Relaxed crystal structures

HfTa2N5 (Cmcm), relaxed in r2SCAN:
{"group": "Cmcm", "cell": {"a": 3.911, "b": 10.322, "c": 10.54}, "sites": [["Hf", "4c", 0, 0.2008, 0.25], ["Ta", "8f", 0, 0.1319, 0.5625], ["N", "4c", 0, 0.781, 0.25], ["N", "8f", 0, 0.0468, 0.1152], ["N", "8f", 0, 0.3097, 0.0677]]}

TaMo3N6 (P63/mcm), relaxed in r2SCAN:
{"group": "P6_3/mcm", "cell": {"a": 5.026, "c": 18.499}, "sites": [["Ta", "4d", "1/3", "2/3", 0], ["Mo", "12k", 0.6702, 0, 0.144], ["N", "12k", 0.3375, 0, 0.0745], ["N", "12k", 0.3357, 0, 0.2129]]}

Ta3Mo8N18 (Amm2), relaxed in r2SCAN:
{"group": "Amm2", "cell": {"a": 14.083, "b": 8.735, "c": 5.051}, "sites": [["Ta", "2a", 0, 0, 0.655], ["Ta", "4c", 0.1799, 0, 0.0101], ["Mo", "4d", 0, 0.3229, 0.6795], ["Mo", "4c", 0.3614, 0, 0.345], ["Mo", "8f", 0.3614, 0.1694, 0.8361], ["N", "4c", 0.0884, 0, 0.3219], ["N", "8f", 0.0882, 0.161, 0.8505], ["N", "4c", 0.276, 0, 0.6834], ["N", "8f", 0.2756, 0.3388, 0.6673], ["N", "4c", 0.4508, 0, 0.6762], ["N", "8f", 0.4508, 0.3351, 0.6706]]}

Ta3W8N18 (Amm2), relaxed in r2SCAN:
{"group": "Amm2", "cell": {"a": 14.113, "b": 8.747, "c": 5.061}, "sites": [["Ta", "2a", 0, 0, 0.655], ["Ta", "4c", 0.1792, 0, 0.0078], ["W", "4d", 0, 0.3223, 0.6828], ["W", "4c", 0.3613, 0, 0.3458], ["W", "8f", 0.3612, 0.17, 0.8355], ["N", "4c", 0.0881, 0, 0.3207], ["N", "8f", 0.0884, 0.1618, 0.8524], ["N", "4c", 0.2755, 0, 0.6827], ["N", "8f", 0.2754, 0.3387, 0.6672], ["N", "4c", 0.4501, 0, 0.6772], ["N", "8f", 0.4501, 0.3357, 0.6699]]}

Ta3W8N18 (Amm2), relaxed in PBEsol:
{"group": "Amm2", "cell": {"a": 14.04, "b": 8.713, "c": 5.047}, "sites": [["Ta", "2a", 0, 0, 0.655], ["Ta", "4c", 0.1766, 0, 0.0028], ["W", "4d", 0, 0.3243, 0.678], ["W", "4c", 0.3608, 0, 0.3414], ["W", "8f", 0.3607, 0.1697, 0.8321], ["N", "4c", 0.0889, 0, 0.3219], ["N", "8f", 0.0891, 0.164, 0.8462], ["N", "4c", 0.2756, 0, 0.6778], ["N", "8f", 0.2754, 0.3382, 0.6637], ["N", "4c", 0.4502, 0, 0.6731], ["N", "8f", 0.4502, 0.3356, 0.6661]]}

Al3W8N16 (R-3m), relaxed in r2SCAN:
{"group": "R-3m", "cell": {"a": 5.749, "c": 27.027}, "sites": [["Al", "9e", 0.5, 0, 0], ["W", "6c", 0, 0, 0.7624], ["W", "18h", 0.1646, 0.8354, 0.0938], ["N", "6c", 0, 0, 0.3753], ["N", "18h", 0.8252, 0.1748, 0.0453], ["N", "6c", 0, 0, 0.4738], ["N", "18h", 0.8348, 0.1652, 0.1408]]}

AlW3N6 (P63/mcm), relaxed in r2SCAN:
{"group": "P6_3/mcm", "cell": {"a": 4.978, "c": 17.926}, "sites": [["Al", "4d", "1/3", "2/3", 0], ["W", "12k", 0.6716, 0, 0.1406], ["N", "12k", 0.3502, 0, 0.0676], ["N", "12k", 0.3378, 0, 0.2107]]}

Al3Mo8N16 (R-3m), relaxed in r2SCAN:
{"group": "R-3m", "cell": {"a": 5.747, "c": 26.855}, "sites": [["Al", "9e", 0.5, 0, 0], ["Mo", "6c", 0, 0, 0.7624], ["Mo", "18h", 0.1642, 0.8358, 0.0938], ["N", "6c", 0, 0, 0.3754], ["N", "18h", 0.8251, 0.1749, 0.0454], ["N", "6c", 0, 0, 0.4742], ["N", "18h", 0.8346, 0.1654, 0.1412]]}

Al3Mo8N16 (P2/m), relaxed in r2SCAN:
{"group": "P2/m", "cell": {"a": 5.032, "b": 5.743, "c": 10.024, "beta": 90.36}, "sites": [["Al", "2j", 0.5, 0.2521, 0], ["Al", "1c", 0, 0, 0.5], ["Mo", "2m", 0.6239, 0, 0.2667], ["Mo", "2n", 0.635, 0.5, 0.2732], ["Mo", "4o", 0.1317, 0.2514, 0.237], ["N", "2m", 0.3268, 0, 0.1154], ["N", "2n", 0.3299, 0.5, 0.1151], ["N", "4o", 0.7789, 0.2508, 0.1386], ["N", "2m", 0.2825, 0, 0.3629], ["N", "2n", 0.2964, 0.5, 0.3556], ["N", "4o", 0.8343, 0.2346, 0.3754]]}

Al3Mo8N16 (P63/mmc), relaxed in r2SCAN:
{"group": "P6_3/mmc", "cell": {"a": 5.741, "c": 17.941}, "sites": [["Al", "6g", 0.5, 0, 0], ["Mo", "4f", "2/3", "1/3", 0.1438], ["Mo", "12k", 0.1646, 0.8354, 0.1401], ["N", "4f", "1/3", "2/3", 0.0627], ["N", "12k", 0.825, 0.175, 0.0681], ["N", "4f", "1/3", "2/3", 0.2112], ["N", "12k", 0.8362, 0.1638, 0.2115]]}
